Relaxed surfaces of Mg2CuAlTe4 (I-42m)

Miller indices refer to the conventional cell with roughly a = 6.2 Å, c = 12.3 Å. A slab's termination, or an adsorbate's site, needn't be the most stable one. Unless it was free, the lattice is the bulk crystal's, which may come from another functional.

A (110) slab (3 Al, 3 Cu, 6 Mg and 12 Te atoms), relaxed in r2SCAN+rVV10 with the first 8 atoms held:
24
Lattice="7.6441 0 0 -2.6126 7.1837 0 0 0 25.2993" pbc="T T F"
Te 3.694 2.766 11.545
Mg 3.822 0 11.561
Mg -1.306 3.592 11.561
Te -1.434 6.358 11.578
Cu 0 0 13.754
Te 0.07 2.608 13.754
Al 2.516 3.592 13.754
Te 2.604 6.227 13.754
Te 3.498 2.904 6.826
Te -1.535 6.429 7.159
Mg 3.493 0.413 7.741
Mg 5.837 3.759 7.741
Cu 2.707 3.458 9.208
Al 7.603 0.029 9.375
Te 0.125 2.666 9.364
Te 2.569 6.155 9.364
Te 3.757 2.723 15.897
Te -1.357 6.304 15.853
Mg -1.224 3.537 16.061
Mg 1.289 7.125 16.061
Al 7.308 0.235 17.547
Cu 2.14 3.855 17.506
Te 0.055 2.64 18.354
Te 2.569 6.229 18.354

A (101) slab (6 Al, 6 Cu, 12 Mg and 24 Te atoms), relaxed in r2SCAN+rVV10:
48
Lattice="6.2017 0 0 0 13.9738 0 0 0 30.9923" pbc="T T F"
Te 1.188 5.006 7.593
Te 4.381 11.918 7.705
Cu 6.14 13.43 8.394
Mg 2.806 3.358 8.841
Te 4.634 7.596 9.04
Mg 5.865 9.997 8.995
Te 1.805 0.747 9.266
Al 0.074 5.675 9.783
Al 3.231 12.598 9.958
Te 4.719 3.688 10.732
Te 1.646 10.636 10.753
Mg 0.04 1.462 11.334
Mg 3.189 8.335 11.258
Te 1.585 6.198 11.924
Te 4.775 13.181 12.003
Cu 3.141 4.254 12.717
Cu 0.073 11.181 12.757
Te 4.696 9.228 13.432
Te 1.606 2.278 13.469
Mg 3.144 0.061 14.097
Mg 0.057 7.024 14.07
Te 4.674 4.854 14.754
Te 1.602 11.829 14.756
Al 0.047 2.884 15.508
Al 3.148 9.82 15.484
Te 4.703 0.875 16.237
Te 1.573 7.85 16.239
Mg 3.158 5.679 16.923
Mg 0.043 12.643 16.895
Te 4.707 10.426 17.523
Te 1.596 3.476 17.56
Cu 3.174 1.523 18.235
Cu 0.04 8.449 18.275
Te 1.674 13.496 18.989
Te 4.686 6.506 19.069
Mg 0.088 4.369 19.734
Mg 3.141 11.241 19.658
Te 4.747 2.068 20.24
Te 1.618 9.015 20.26
Al 0.13 0.106 21.034
Al 3.175 7.029 21.21
Te 4.906 11.956 21.726
Mg 2.764 2.707 21.997
Te 1.534 5.108 21.952
Mg 5.907 9.345 22.152
Cu 3.039 13.247 22.598
Te 1.28 0.786 23.287
Te 4.289 7.698 23.399

A (110) slab (3 Al, 3 Cu, 6 Mg and 12 Te atoms), relaxed in r2SCAN+rVV10:
24
Lattice="7.6441 0 0 -2.6126 7.1837 0 0 0 27.5081" pbc="T T F"
Te -1.449 6.591 6.922
Mg 0.474 5.245 8.114
Al 0.248 0.049 9.18
Te 0.101 2.753 9.281
Te 2.688 6.446 9.281
Cu 2.211 4.027 9.962
Mg 3.93 0.109 11.53
Mg -1.162 3.754 11.531
Te -1.347 6.521 11.533
Te 3.836 2.891 11.578
Cu 0.091 0.162 13.754
Te 0.183 2.766 13.754
Al 2.64 3.731 13.754
Te 2.706 6.369 13.754
Te 3.836 2.891 15.93
Mg 3.93 0.109 15.978
Mg -1.162 3.754 15.978
Te -1.347 6.521 15.975
Cu 2.211 4.027 17.546
Te 0.101 2.753 18.227
Te 2.688 6.446 18.227
Al 0.248 0.049 18.329
Mg 0.474 5.245 19.394
Te -1.449 6.591 20.587

A (102) slab (5 Al, 5 Cu, 10 Mg and 20 Te atoms), relaxed in r2SCAN+rVV10:
40
Lattice="6.2017 0 0 0 17.6252 0 0 0 23.3261" pbc="T T F"
Te 1.623 13.129 6.905
Te 1.437 0.075 7.084
Te 1.635 4.24 7.132
Te 1.376 8.88 7.146
Mg 2.75 6.674 7.844
Cu 2.633 11.009 7.816
Mg 2.777 15.382 7.754
Al 2.719 2.06 7.965
Mg 0.231 13.174 9.232
Te 4.735 10.96 9.266
Mg 0.049 4.383 9.445
Al 0.1 8.862 9.39
Cu 0.299 17.568 9.417
Te 4.788 2.012 9.488
Te 4.86 15.513 9.529
Te 4.769 6.697 9.628
Mg 3.206 11.067 11.526
Te 1.623 8.773 11.58
Te 1.664 17.525 11.632
Te 1.623 4.488 11.746
Cu 3.127 6.63 11.663
Te 1.664 13.361 11.694
Al 3.316 15.443 11.663
Mg 3.206 2.194 11.801
Te 4.769 6.564 13.699
Te 4.788 11.249 13.839
Te 4.86 15.373 13.797
Al 0.1 4.399 13.936
Mg 0.049 8.878 13.881
Cu 0.299 13.318 13.909
Mg 0.231 0.087 14.094
Te 4.735 2.301 14.061
Al 2.719 11.201 15.361
Cu 2.633 2.252 15.51
Mg 2.75 6.587 15.482
Mg 2.777 15.504 15.572
Te 1.376 4.381 16.18
Te 1.635 9.021 16.194
Te 1.437 13.186 16.242
Te 1.623 0.132 16.421

A (211) slab (4 Al, 4 Cu, 8 Mg and 16 Te atoms), relaxed in r2SCAN+rVV10 with the first 12 atoms held:
32
Lattice="7.6441 0 0 0.0969 11.6337 0 0 0 24.8452" pbc="T T F"
Cu 2.613 6.654 10.545
Te 0.185 7.54 10.906
Mg 1.306 2.5 11.222
Te 6.307 3.259 11.548
Al 0.097 9.981 11.899
Te 5.295 10.892 12.27
Mg 6.435 5.827 12.576
Te 3.791 6.598 12.872
Cu 5.128 1.674 13.253
Te 2.701 2.56 13.613
Mg 3.919 9.154 13.93
Te 1.276 9.913 14.256
Te 6.46 5.092 7.533
Te 4.909 1.047 7.841
Mg 1.222 6.218 8.398
Te 3.342 8.281 8.511
Cu 6.99 0.416 8.873
Al 5.275 3.313 9.123
Mg 5.396 6.802 9.403
Te 2.761 4.189 9.482
Mg 4.062 10.765 9.697
Te 1.388 11.54 10.231
Al 2.626 4.982 14.717
Te 0.107 5.848 14.999
Cu 7.246 8.332 15.3
Mg 1.473 0.834 15.475
Te 6.414 1.577 15.526
Mg 5.861 4.177 16.181
Te 5.137 9.021 16.432
Al 4.831 11.544 16.654
Te 3.601 5.261 17.018
Te 2.746 0.769 17.858
